Relaxed structures from a DFT study of these cases:
- dichlorobis(cyclopentadienyl)hafnium adsorbed on a full inhibitor layer of acetylacetone (enol) (bound by Hacac → C5H7O2* + ½ H2; 2.5 per nm²) on bare Ru(0001)
- the reaction [C5H7O2]* + HfCp2Cl2 → Cl* + [C5H7O2]Hf(C5H5)2Cl* (HfCp2Cl2 = dichlorobis(cyclopentadienyl)hafnium) at a full inhibitor layer of acetylacetone (enol) (bound by Hacac → C5H7O2* + ½ H2; 2.5 per nm²) on bare Ru(0001)
- the reaction HfCp2Cl2 → Hf(C5H5)2Cl* + Cl* (HfCp2Cl2 = dichlorobis(cyclopentadienyl)hafnium) at a full inhibitor layer of acetylacetone (enol) (bound by Hacac → C5H7O2* + ½ H2; 2.5 per nm²) on bare Ru(0001)
- the reaction HfCp2Cl2 → C10H9Cl2Hf* + H* (by C-H scission; HfCp2Cl2 = dichlorobis(cyclopentadienyl)hafnium) at a full inhibitor layer of acetylacetone (enol) (bound by Hacac → C5H7O2* + ½ H2; 2.5 per nm²) on bare Ru(0001)
- dichlorobis(cyclopentadienyl)hafnium adsorbed on a full inhibitor layer of acetylacetone (enol) (bound by Hacac → C5H7O2* + ½ H2; 2.5 per nm²), less one molecule per cell, on bare Ru(0001)
- the reaction [C5H7O2]* + HfCp2Cl2 → Cl* + [C5H7O2]Hf(C5H5)2Cl* (HfCp2Cl2 = dichlorobis(cyclopentadienyl)hafnium) at a full inhibitor layer of acetylacetone (enol) (bound by Hacac → C5H7O2* + ½ H2; 2.5 per nm²), less one molecule per cell, on bare Ru(0001)
- the reaction HfCp2Cl2 → C10H9Cl2Hf* + H* (by C-H scission; HfCp2Cl2 = dichlorobis(cyclopentadienyl)hafnium) at a full inhibitor layer of acetylacetone (enol) (bound by Hacac → C5H7O2* + ½ H2; 2.5 per nm²), less one molecule per cell, on bare Ru(0001)

They can include metastable forms and reference structures, such as a clean host or a free molecule. Learned potentials proposed many of the starting structures, and made any amorphous part.

A slab (C25Cl2H31HfO6Ru100), relaxed in r2SCAN+rVV10 with the first 50 atoms held:
165
Lattice="13.485 0 0 -6.7425 11.6784 0 0 0 27.5" pbc="T T F"
Ru 0 1.557 6
Ru 2.697 1.557 6
Ru 5.394 1.557 6
Ru 8.091 1.557 6
Ru 10.788 1.557 6
Ru -1.349 3.893 6
Ru 1.348 3.893 6
Ru 4.045 3.893 6
Ru 6.742 3.893 6
Ru 9.439 3.893 6
Ru -2.697 6.229 6
Ru 0 6.229 6
Ru 2.697 6.229 6
Ru 5.394 6.229 6
Ru 8.091 6.229 6
Ru -4.046 8.564 6
Ru -1.349 8.564 6
Ru 1.348 8.564 6
Ru 4.045 8.564 6
Ru 6.742 8.564 6
Ru -5.394 10.9 6
Ru -2.697 10.9 6
Ru 0 10.9 6
Ru 2.697 10.9 6
Ru 5.394 10.9 6
Ru 1.348 0.779 8.126
Ru 4.045 0.779 8.126
Ru 6.742 0.779 8.126
Ru 9.439 0.779 8.126
Ru 12.136 0.779 8.126
Ru 0 3.114 8.126
Ru 2.697 3.114 8.126
Ru 5.394 3.114 8.126
Ru 8.091 3.114 8.126
Ru 10.788 3.114 8.126
Ru -1.349 5.45 8.126
Ru 1.348 5.45 8.126
Ru 4.045 5.45 8.126
Ru 6.742 5.45 8.126
Ru 9.439 5.45 8.126
Ru -2.697 7.786 8.126
Ru 0 7.786 8.126
Ru 2.697 7.786 8.126
Ru 5.394 7.786 8.126
Ru 8.091 7.786 8.126
Ru -4.046 10.121 8.126
Ru -1.349 10.121 8.126
Ru 1.348 10.121 8.126
Ru 4.045 10.121 8.126
Ru 6.742 10.121 8.126
Ru 0.003 1.553 10.248
Ru 2.687 1.552 10.244
Ru 5.395 1.56 10.249
Ru 10.785 1.555 10.249
Ru -1.343 3.895 10.246
Ru 4.044 3.896 10.238
Ru 2.706 6.221 10.246
Ru 5.397 6.224 10.239
Ru 1.349 8.573 10.244
Ru -5.399 10.9 10.245
Ru 0.01 10.912 10.24
Ru 2.714 10.905 10.225
Ru 8.101 1.55 10.26
Ru 1.359 3.9 10.261
Ru 6.746 3.893 10.264
Ru 9.439 3.9 10.257
Ru -2.711 6.231 10.252
Ru 0.009 6.217 10.261
Ru 8.09 6.239 10.257
Ru -4.055 8.56 10.262
Ru -1.353 8.572 10.251
Ru 4.046 8.559 10.27
Ru 6.746 8.562 10.273
Ru -2.704 10.903 10.266
Ru 5.38 10.904 10.256
Ru 1.303 0.793 12.28
Ru 4.019 0.79 12.298
Ru 6.705 0.778 12.29
Ru 12.169 0.776 12.291
Ru 0.004 3.086 12.283
Ru 2.674 3.088 12.281
Ru 5.408 3.118 12.259
Ru 8.096 3.111 12.321
Ru 10.84 3.105 12.274
Ru -1.334 5.432 12.272
Ru 6.75 5.43 12.282
Ru -2.656 7.786 12.298
Ru -0.014 7.787 12.255
Ru 2.681 7.818 12.292
Ru 5.38 7.771 12.322
Ru -4.05 10.141 12.309
Ru -1.349 10.132 12.263
Ru 1.307 10.102 12.315
Ru 4.072 10.134 12.288
Ru 6.694 10.152 12.297
Ru 4.085 5.382 12.445
Ru 9.486 5.425 12.35
Ru 1.3 5.475 12.38
Ru 9.5 0.806 12.467
Ru 8.061 7.839 12.455
O 6.787 0.639 14.397
C 4.801 5.831 14.435
O 2.63 7.633 14.394
O -2.749 7.73 14.418
C 8.159 8.923 14.449
C 1.065 11.46 14.44
C 9.416 1.723 14.459
O 8.315 2.626 14.517
H 6.851 5.074 14.522
C 3.44 5.403 14.533
C 9.867 5.51 14.509
C 0.965 5.936 14.528
C 2.329 6.333 14.45
C -3.811 6.923 14.469
O 5.065 7.227 14.502
O -4.184 9.761 14.483
C 0.82 10.057 14.456
C 9.146 0.323 14.563
Cl 3.875 1.877 14.622
H 7.514 2.007 14.581
H 11.057 3.154 14.63
C 8.364 7.521 14.585
H 4.124 7.628 14.571
H -3.41 9.09 14.552
H 6.592 10.445 14.598
H -0.204 9.774 14.712
H -2.609 5.231 14.81
H 0.269 6.743 14.761
H 3.242 4.423 14.948
H 1.575 9.411 14.89
H 1.169 3.046 15.042
H 9.089 4.913 14.979
H 0.725 5.001 15.02
H 7.572 6.937 15.03
H 3.166 11.354 14.982
C 10.623 2.288 15.149
H 5.615 3.983 15.141
C 5.895 5.033 15.076
C 6.994 9.569 15.135
H 11.407 1.533 15.213
H 0.829 0.455 15.269
H 6.19 8.854 15.268
H -2.025 10.939 15.492
C 1.098 2.531 15.993
C 0.917 1.13 16.109
H 6.089 5.409 16.089
H 7.324 9.929 16.117
H 10.345 2.624 16.156
C -2.178 11.197 16.53
H 6.264 0.897 16.915
Hf 3.194 1.548 16.978
H -4.06 10.144 17.036
C 5.384 0.392 17.284
C 1.204 3.073 17.285
C -3.262 10.803 17.339
C 0.889 0.81 17.484
H 1.389 4.107 17.528
Cl 4.254 3.53 17.82
H -5.993 11.507 17.909
C 1.103 2.006 18.216
C 4.817 0.519 18.573
C -3.112 11.431 18.608
H 1.149 2.096 19.292
H 5.194 1.139 19.37
H -3.773 11.322 19.454

A slab (C25Cl2H31HfO6Ru100), relaxed in r2SCAN+rVV10 with the first 50 atoms held:
165
Lattice="13.485 0 0 -6.7425 11.6784 0 0 0 27.5" pbc="T T F"
Ru 0 1.557 6
Ru 2.697 1.557 6
Ru 5.394 1.557 6
Ru 8.091 1.557 6
Ru 10.788 1.557 6
Ru -1.349 3.893 6
Ru 1.348 3.893 6
Ru 4.045 3.893 6
Ru 6.742 3.893 6
Ru 9.439 3.893 6
Ru -2.697 6.229 6
Ru 0 6.229 6
Ru 2.697 6.229 6
Ru 5.394 6.229 6
Ru 8.091 6.229 6
Ru -4.046 8.564 6
Ru -1.349 8.564 6
Ru 1.348 8.564 6
Ru 4.045 8.564 6
Ru 6.742 8.564 6
Ru -5.394 10.9 6
Ru -2.697 10.9 6
Ru 0 10.9 6
Ru 2.697 10.9 6
Ru 5.394 10.9 6
Ru 1.348 0.779 8.126
Ru 4.045 0.779 8.126
Ru 6.742 0.779 8.126
Ru 9.439 0.779 8.126
Ru 12.136 0.779 8.126
Ru 0 3.114 8.126
Ru 2.697 3.114 8.126
Ru 5.394 3.114 8.126
Ru 8.091 3.114 8.126
Ru 10.788 3.114 8.126
Ru -1.349 5.45 8.126
Ru 1.348 5.45 8.126
Ru 4.045 5.45 8.126
Ru 6.742 5.45 8.126
Ru 9.439 5.45 8.126
Ru -2.697 7.786 8.126
Ru 0 7.786 8.126
Ru 2.697 7.786 8.126
Ru 5.394 7.786 8.126
Ru 8.091 7.786 8.126
Ru -4.046 10.121 8.126
Ru -1.349 10.121 8.126
Ru 1.348 10.121 8.126
Ru 4.045 10.121 8.126
Ru 6.742 10.121 8.126
Ru -0.004 1.553 10.233
Ru 2.693 1.553 10.246
Ru 10.787 1.553 10.243
Ru 1.36 3.904 10.246
Ru -2.708 6.23 10.247
Ru 2.712 6.217 10.243
Ru 5.404 6.219 10.239
Ru 8.088 6.233 10.25
Ru -1.354 8.573 10.248
Ru 1.348 8.573 10.235
Ru 0.003 10.913 10.238
Ru 2.712 10.905 10.216
Ru 5.383 10.905 10.247
Ru 5.383 1.553 10.255
Ru 8.102 1.552 10.257
Ru -1.343 3.896 10.252
Ru 4.041 3.89 10.275
Ru 6.746 3.895 10.275
Ru 9.438 3.896 10.254
Ru 0.01 6.223 10.253
Ru -4.054 8.557 10.254
Ru 4.044 8.558 10.26
Ru 6.747 8.564 10.264
Ru -5.392 10.91 10.273
Ru -2.708 10.905 10.263
Ru -0.018 7.799 12.249
Ru 1.29 0.795 12.313
Ru 6.733 0.771 12.287
Ru 12.165 0.754 12.272
Ru -0.018 3.116 12.269
Ru 2.687 3.114 12.289
Ru 5.409 3.11 12.289
Ru 8.104 3.116 12.327
Ru 10.83 3.102 12.266
Ru -1.33 5.441 12.265
Ru 6.753 5.431 12.288
Ru 9.486 5.417 12.349
Ru -2.655 7.775 12.291
Ru 2.667 7.816 12.274
Ru 5.371 7.774 12.309
Ru -4.04 10.089 12.338
Ru -1.34 10.129 12.268
Ru 1.317 10.101 12.307
Ru 4.074 10.135 12.274
Ru 6.681 10.138 12.288
Ru 1.302 5.479 12.357
Ru 8.055 7.824 12.423
Ru 4.071 0.818 12.453
Ru 9.525 0.802 12.45
Ru 4.119 5.39 12.47
H 2.683 0.03 13.224
O 6.953 0.648 14.35
C 9.524 1.719 14.445
C 2.289 6.34 14.422
O -2.755 7.645 14.413
O 2.537 7.652 14.365
C 1.204 11.452 14.423
C 4.361 1.062 14.503
O 8.419 2.61 14.53
C 9.865 5.43 14.514
C 3.44 5.471 14.523
C 0.953 5.869 14.513
C 4.783 5.956 14.501
C -3.82 6.833 14.452
O 4.972 7.365 14.46
C 8.351 7.43 14.544
H 4.008 7.722 14.516
C 8.164 8.833 14.454
O -4.169 9.63 14.505
C 0.902 10.065 14.459
C 9.279 0.312 14.552
H 7.624 1.965 14.587
Cl 1.462 2.387 14.619
H 11.178 3.148 14.605
H 4.885 3.218 14.58
H -3.399 8.929 14.552
H -0.134 9.845 14.727
H 6.838 10.513 14.664
H 6.709 4.928 14.844
H -2.611 5.156 14.813
H 0.211 6.629 14.76
H 1.627 9.393 14.899
H 3.267 4.504 14.969
H 9.083 4.824 14.959
H 0.793 4.91 14.993
H 7.555 6.832 14.954
H 6.108 8.929 15.043
H 3.312 11.35 14.96
C 4.846 2.264 15.098
C 10.744 2.28 15.119
C 7.011 9.521 15.108
H 11.525 1.519 15.163
C 5.833 5.318 15.379
H -2.617 10.745 15.472
C 4.423 0.098 15.551
H 5.398 4.506 15.949
H 10.478 2.603 16.134
H 6.16 6.066 16.105
H 7.244 9.677 16.166
H 0.174 0.294 16.265
C 5.353 2.008 16.401
Hf 2.919 1.761 16.557
C 5.072 0.66 16.691
H -4.474 10.447 16.987
C 0.85 0.485 17.082
H 5.817 2.718 17.069
Cl 3.137 3.975 17.502
C -4.788 11.366 17.456
H 5.335 0.137 17.598
C 0.816 1.619 17.927
H 0.118 2.44 17.862
C 2.597 0.327 18.552
C 1.882 1.507 18.846
H -3.285 11.636 19.086
H 2.138 2.229 19.604

A slab (C25Cl2H31HfO6Ru100), relaxed in r2SCAN+rVV10 with the first 50 atoms held:
165
Lattice="13.485 0 0 -6.7425 11.6784 0 0 0 27.5" pbc="T T F"
Ru 0 1.557 6
Ru 2.697 1.557 6
Ru 5.394 1.557 6
Ru 8.091 1.557 6
Ru 10.788 1.557 6
Ru -1.349 3.893 6
Ru 1.348 3.893 6
Ru 4.045 3.893 6
Ru 6.742 3.893 6
Ru 9.439 3.893 6
Ru -2.697 6.229 6
Ru 0 6.229 6
Ru 2.697 6.229 6
Ru 5.394 6.229 6
Ru 8.091 6.229 6
Ru -4.046 8.564 6
Ru -1.349 8.564 6
Ru 1.348 8.564 6
Ru 4.045 8.564 6
Ru 6.742 8.564 6
Ru -5.394 10.9 6
Ru -2.697 10.9 6
Ru 0 10.9 6
Ru 2.697 10.9 6
Ru 5.394 10.9 6
Ru 1.348 0.779 8.126
Ru 4.045 0.779 8.126
Ru 6.742 0.779 8.126
Ru 9.439 0.779 8.126
Ru 12.136 0.779 8.126
Ru 0 3.114 8.126
Ru 2.697 3.114 8.126
Ru 5.394 3.114 8.126
Ru 8.091 3.114 8.126
Ru 10.788 3.114 8.126
Ru -1.349 5.45 8.126
Ru 1.348 5.45 8.126
Ru 4.045 5.45 8.126
Ru 6.742 5.45 8.126
Ru 9.439 5.45 8.126
Ru -2.697 7.786 8.126
Ru 0 7.786 8.126
Ru 2.697 7.786 8.126
Ru 5.394 7.786 8.126
Ru 8.091 7.786 8.126
Ru -4.046 10.121 8.126
Ru -1.349 10.121 8.126
Ru 1.348 10.121 8.126
Ru 4.045 10.121 8.126
Ru 6.742 10.121 8.126
Ru -0.005 1.548 10.247
Ru 2.695 1.55 10.222
Ru -1.345 3.895 10.247
Ru 1.358 3.894 10.244
Ru 4.045 3.888 10.244
Ru 2.709 6.222 10.244
Ru 5.399 6.227 10.236
Ru -1.348 8.569 10.245
Ru 0.007 10.909 10.242
Ru 2.699 10.908 10.239
Ru 8.096 1.545 10.264
Ru 5.402 1.552 10.259
Ru 10.784 1.552 10.252
Ru 6.746 3.889 10.255
Ru 9.439 3.897 10.255
Ru -2.709 6.227 10.252
Ru 0.01 6.224 10.254
Ru 8.095 6.24 10.264
Ru -4.051 8.554 10.256
Ru 1.349 8.576 10.256
Ru 4.036 8.557 10.272
Ru 6.744 8.564 10.276
Ru -5.403 10.9 10.251
Ru -2.694 10.899 10.253
Ru 5.379 10.9 10.252
Ru 1.332 0.787 12.302
Ru 4.054 0.783 12.318
Ru 6.684 0.764 12.298
Ru 12.17 0.761 12.281
Ru -0.021 3.102 12.264
Ru 2.707 3.06 12.284
Ru 5.425 3.081 12.264
Ru 8.071 3.088 12.322
Ru 10.84 3.109 12.281
Ru -1.327 5.443 12.269
Ru 6.748 5.423 12.278
Ru -2.651 7.779 12.304
Ru -0.021 7.804 12.262
Ru 2.661 7.776 12.305
Ru 5.369 7.782 12.322
Ru -4.023 10.121 12.285
Ru -1.331 10.127 12.269
Ru 4.075 10.13 12.283
Ru 6.694 10.143 12.296
Ru 1.305 5.434 12.351
Ru 4.082 5.373 12.419
Ru 9.473 5.424 12.35
Ru 8.058 7.832 12.433
Ru 1.337 10.116 12.361
Ru 9.499 0.818 12.467
Cl 2.613 1.489 14.295
C 9.504 1.78 14.447
H 6.988 5.29 14.378
C 4.865 5.855 14.388
C 2.363 6.094 14.449
O 2.533 7.417 14.402
O -2.804 7.732 14.414
C 8.177 9.049 14.444
O -4.129 9.813 14.442
H 11.062 3.33 14.521
C 3.562 5.284 14.523
C 9.743 5.557 14.521
C -3.902 6.976 14.466
O 5.021 7.261 14.512
H -3.39 9.095 14.521
C 1.497 9.905 14.537
C 9.384 0.371 14.578
O 8.338 2.597 14.56
C 1.061 5.535 14.553
H 4.055 7.577 14.585
C 8.306 7.639 14.583
H 7.595 1.97 14.71
H 2.496 9.512 14.687
H 6.861 10.758 14.686
C 1.412 11.297 14.7
H 5.86 4.062 14.938
H 3.471 4.278 14.919
C 6.045 5.13 14.942
H -2.745 5.279 14.854
H 0.275 6.217 14.869
H 0.72 9.262 14.907
H 3.533 11.516 14.896
H 0.986 4.527 14.95
H 8.955 4.981 14.999
H 7.483 7.117 15.046
H 11.52 1.748 15.146
C 10.691 2.452 15.072
C 7.071 9.781 15.144
O 7.061 0.269 15.164
H 6.163 9.186 15.172
H -1.24 9.392 15.215
H 5.029 2.245 15.352
H 6.253 5.463 15.968
H 10.415 2.804 16.074
H 7.403 9.983 16.172
C -1.27 9.569 16.281
C 5.233 2.184 16.415
H -3.25 10.546 16.517
H 7.296 3.019 16.63
H 0.702 8.82 17.004
C -2.335 10.196 16.97
Hf 6.324 0.08 17.098
C 6.424 2.571 17.08
H 3.385 1.213 17.162
C -0.258 9.265 17.216
C 4.37 1.6 17.366
Cl 8.533 0.024 18.041
C -1.99 10.244 18.346
C 6.294 2.222 18.441
C -0.707 9.684 18.495
C 5.033 1.614 18.62
H -2.603 10.648 19.136
H 7.047 2.357 19.2
H -0.146 9.607 19.414
H 4.638 1.25 19.555

A slab (C25Cl2H31HfO6Ru100), relaxed in r2SCAN+rVV10 with the first 50 atoms held:
165
Lattice="13.485 0 0 -6.7425 11.6784 0 0 0 27.5" pbc="T T F"
Ru 0 1.557 6
Ru 2.697 1.557 6
Ru 5.394 1.557 6
Ru 8.091 1.557 6
Ru 10.788 1.557 6
Ru -1.349 3.893 6
Ru 1.348 3.893 6
Ru 4.045 3.893 6
Ru 6.742 3.893 6
Ru 9.439 3.893 6
Ru -2.697 6.229 6
Ru 0 6.229 6
Ru 2.697 6.229 6
Ru 5.394 6.229 6
Ru 8.091 6.229 6
Ru -4.046 8.564 6
Ru -1.349 8.564 6
Ru 1.348 8.564 6
Ru 4.045 8.564 6
Ru 6.742 8.564 6
Ru -5.394 10.9 6
Ru -2.697 10.9 6
Ru 0 10.9 6
Ru 2.697 10.9 6
Ru 5.394 10.9 6
Ru 1.348 0.779 8.126
Ru 4.045 0.779 8.126
Ru 6.742 0.779 8.126
Ru 9.439 0.779 8.126
Ru 12.136 0.779 8.126
Ru 0 3.114 8.126
Ru 2.697 3.114 8.126
Ru 5.394 3.114 8.126
Ru 8.091 3.114 8.126
Ru 10.788 3.114 8.126
Ru -1.349 5.45 8.126
Ru 1.348 5.45 8.126
Ru 4.045 5.45 8.126
Ru 6.742 5.45 8.126
Ru 9.439 5.45 8.126
Ru -2.697 7.786 8.126
Ru 0 7.786 8.126
Ru 2.697 7.786 8.126
Ru 5.394 7.786 8.126
Ru 8.091 7.786 8.126
Ru -4.046 10.121 8.126
Ru -1.349 10.121 8.126
Ru 1.348 10.121 8.126
Ru 4.045 10.121 8.126
Ru 6.742 10.121 8.126
Ru 2.699 1.548 10.235
Ru -0.003 1.552 10.244
Ru 10.784 1.55 10.246
Ru 1.352 3.903 10.24
Ru 2.709 6.218 10.248
Ru 5.398 6.224 10.235
Ru -1.348 8.57 10.24
Ru -2.701 10.9 10.244
Ru 2.7 10.908 10.232
Ru 8.095 1.549 10.261
Ru 5.398 1.559 10.255
Ru -1.347 3.897 10.254
Ru 4.047 3.893 10.254
Ru 6.748 3.89 10.257
Ru 9.437 3.896 10.258
Ru -2.709 6.23 10.25
Ru 0.009 6.222 10.259
Ru 8.093 6.241 10.262
Ru -4.049 8.558 10.258
Ru 1.35 8.58 10.255
Ru 4.043 8.558 10.269
Ru 6.746 8.566 10.277
Ru -5.396 10.892 10.253
Ru 0.012 10.913 10.253
Ru 5.384 10.903 10.255
Ru 12.141 0.739 12.275
Ru 1.336 0.785 12.292
Ru 4.075 0.775 12.271
Ru 6.667 0.779 12.315
Ru 0.011 3.093 12.291
Ru 2.706 3.072 12.283
Ru 5.404 3.076 12.27
Ru 8.075 3.1 12.324
Ru 10.818 3.109 12.272
Ru -1.333 5.447 12.27
Ru 6.749 5.425 12.277
Ru 9.475 5.426 12.349
Ru -2.65 7.782 12.296
Ru -0.013 7.8 12.26
Ru 2.679 7.796 12.299
Ru 5.381 7.78 12.324
Ru -4.018 10.143 12.308
Ru -1.357 10.143 12.264
Ru 4.077 10.131 12.283
Ru 6.689 10.142 12.295
Ru 4.093 5.374 12.444
Ru 1.306 5.475 12.354
Ru 8.067 7.831 12.431
Ru 1.313 10.118 12.353
Ru 9.491 0.817 12.483
Cl 1.292 2.262 14.274
C 9.477 1.737 14.441
C 4.871 5.841 14.41
O 2.626 7.516 14.395
O -2.759 7.712 14.397
H 11.1 3.219 14.487
H 6.966 5.202 14.462
C 3.537 5.334 14.542
C 9.786 5.534 14.514
C 1.043 5.74 14.54
C 2.382 6.204 14.455
C -3.852 6.954 14.458
O 5.079 7.246 14.51
C 8.212 9.02 14.463
O -4.104 9.795 14.468
C 1.172 9.936 14.537
C 9.278 0.326 14.57
O 8.354 2.618 14.584
H 4.121 7.599 14.576
C 8.35 7.61 14.578
H -3.345 9.111 14.565
C 1.253 11.338 14.617
H 7.574 2.031 14.708
H 6.883 10.716 14.701
H 4.872 2.188 14.779
H -2.7 5.244 14.834
H 0.311 6.495 14.825
H 2.073 9.388 14.772
H 3.392 4.338 14.946
H 0.259 9.469 14.892
H 3.382 11.409 14.907
O 6.899 0.398 14.98
C 10.704 2.354 15.049
H 5.799 4.028 15.042
H 0.879 4.759 14.972
H 8.996 4.963 14.993
C 6.016 5.092 15.017
H 7.53 7.074 15.031
H 11.509 1.619 15.102
H 6.198 9.14 15.191
C 7.102 9.743 15.163
H 3.308 0.112 15.261
C 4.576 1.863 15.773
C 3.746 0.753 16.013
H 6.208 5.459 16.035
H 10.482 2.735 16.055
H 7.435 9.951 16.189
Cl -1.601 9.601 16.7
Hf 6.019 0.151 16.86
H 8.904 1.428 17.036
C 4.992 2.39 17.018
H 2.145 10.413 16.992
H 5.634 3.244 17.171
C 3.617 0.604 17.416
C 1.563 11.044 17.644
C 8.312 0.784 17.668
H -3.682 11.506 17.917
C 4.378 1.614 18.038
C 7.394 1.208 18.65
C 0.644 10.598 18.613
H 0.389 9.57 18.813
H 7.177 2.23 18.914
H 4.479 1.772 19.1
C 6.804 0.051 19.226
H 6.062 0.035 20.009

A slab (C15H21O6Ru100), relaxed in r2SCAN+rVV10 with the first 50 atoms held:
142
Lattice="13.485 0 0 -6.7425 11.6784 0 0 0 25" pbc="T T F"
Ru 0 1.557 6
Ru 2.697 1.557 6
Ru 5.394 1.557 6
Ru 8.091 1.557 6
Ru 10.788 1.557 6
Ru -1.349 3.893 6
Ru 1.348 3.893 6
Ru 4.045 3.893 6
Ru 6.742 3.893 6
Ru 9.439 3.893 6
Ru -2.697 6.229 6
Ru 0 6.229 6
Ru 2.697 6.229 6
Ru 5.394 6.229 6
Ru 8.091 6.229 6
Ru -4.046 8.564 6
Ru -1.349 8.564 6
Ru 1.348 8.564 6
Ru 4.045 8.564 6
Ru 6.742 8.564 6
Ru -5.394 10.9 6
Ru -2.697 10.9 6
Ru 0 10.9 6
Ru 2.697 10.9 6
Ru 5.394 10.9 6
Ru 1.348 0.779 8.126
Ru 4.045 0.779 8.126
Ru 6.742 0.779 8.126
Ru 9.439 0.779 8.126
Ru 12.136 0.779 8.126
Ru 0 3.114 8.126
Ru 2.697 3.114 8.126
Ru 5.394 3.114 8.126
Ru 8.091 3.114 8.126
Ru 10.788 3.114 8.126
Ru -1.349 5.45 8.126
Ru 1.348 5.45 8.126
Ru 4.045 5.45 8.126
Ru 6.742 5.45 8.126
Ru 9.439 5.45 8.126
Ru -2.697 7.786 8.126
Ru 0 7.786 8.126
Ru 2.697 7.786 8.126
Ru 5.394 7.786 8.126
Ru 8.091 7.786 8.126
Ru -4.046 10.121 8.126
Ru -1.349 10.121 8.126
Ru 1.348 10.121 8.126
Ru 4.045 10.121 8.126
Ru 6.742 10.121 8.126
Ru -1.345 3.893 10.247
Ru 1.353 3.896 10.241
Ru 4.044 3.896 10.243
Ru 6.748 3.894 10.25
Ru 2.707 6.22 10.246
Ru 5.397 6.226 10.238
Ru -1.353 8.568 10.247
Ru 1.352 8.572 10.247
Ru -2.705 10.905 10.248
Ru 0.012 10.912 10.243
Ru 2.713 10.904 10.227
Ru 0.003 1.555 10.254
Ru 2.693 1.554 10.251
Ru 5.391 1.561 10.25
Ru 8.098 1.551 10.261
Ru 10.787 1.552 10.252
Ru 9.44 3.898 10.257
Ru -2.71 6.229 10.25
Ru 0.008 6.218 10.258
Ru 8.091 6.242 10.264
Ru -4.053 8.56 10.258
Ru 4.044 8.558 10.274
Ru 6.744 8.567 10.278
Ru -5.399 10.899 10.25
Ru 5.383 10.904 10.258
Ru 1.335 0.804 12.293
Ru 4.015 0.812 12.281
Ru 6.691 0.779 12.296
Ru 12.17 0.769 12.292
Ru 0.017 3.083 12.287
Ru 2.704 3.067 12.282
Ru 5.373 3.092 12.267
Ru 8.088 3.109 12.318
Ru 10.839 3.105 12.281
Ru -1.332 5.434 12.271
Ru 6.747 5.424 12.28
Ru 9.477 5.425 12.349
Ru -2.655 7.78 12.296
Ru -0.012 7.789 12.252
Ru 2.674 7.805 12.303
Ru 5.377 7.774 12.328
Ru -1.355 10.138 12.26
Ru 1.307 10.1 12.317
Ru 4.072 10.13 12.29
Ru -4.033 10.154 12.315
Ru 6.696 10.155 12.303
Ru 4.085 5.375 12.431
Ru 1.3 5.455 12.361
Ru 8.066 7.829 12.425
Ru 9.494 0.802 12.459
O 6.772 0.652 14.4
C 4.812 5.812 14.428
C 2.322 6.232 14.448
O 2.571 7.545 14.402
O -2.754 7.723 14.41
C 1.046 11.472 14.444
C 9.394 1.732 14.452
O 8.293 2.63 14.503
H 6.878 5.085 14.506
C 3.466 5.342 14.521
C 9.792 5.538 14.512
C 0.99 5.746 14.541
C -3.845 6.958 14.462
O 5.046 7.212 14.523
C 8.212 9.016 14.478
O -4.114 9.799 14.481
C 0.793 10.068 14.45
C 9.129 0.333 14.562
H 7.493 2.005 14.579
H 11.036 3.17 14.568
H 4.103 7.592 14.594
C 8.351 7.607 14.577
H -3.358 9.113 14.556
H -0.235 9.803 14.712
H 6.837 10.686 14.656
H -2.697 5.24 14.832
H 0.238 6.482 14.818
H 3.297 4.343 14.909
H 1.54 9.417 14.893
H 0.849 4.762 14.978
H 8.996 4.967 14.981
H 7.531 7.056 15.015
H 3.15 11.368 14.986
C 10.605 2.315 15.114
H 5.652 3.96 15.085
C 5.918 5.018 15.053
C 7.078 9.73 15.145
H 11.391 1.564 15.195
H 6.191 9.105 15.185
H 10.335 2.685 16.111
H 6.11 5.377 16.072
H 7.397 9.983 16.164
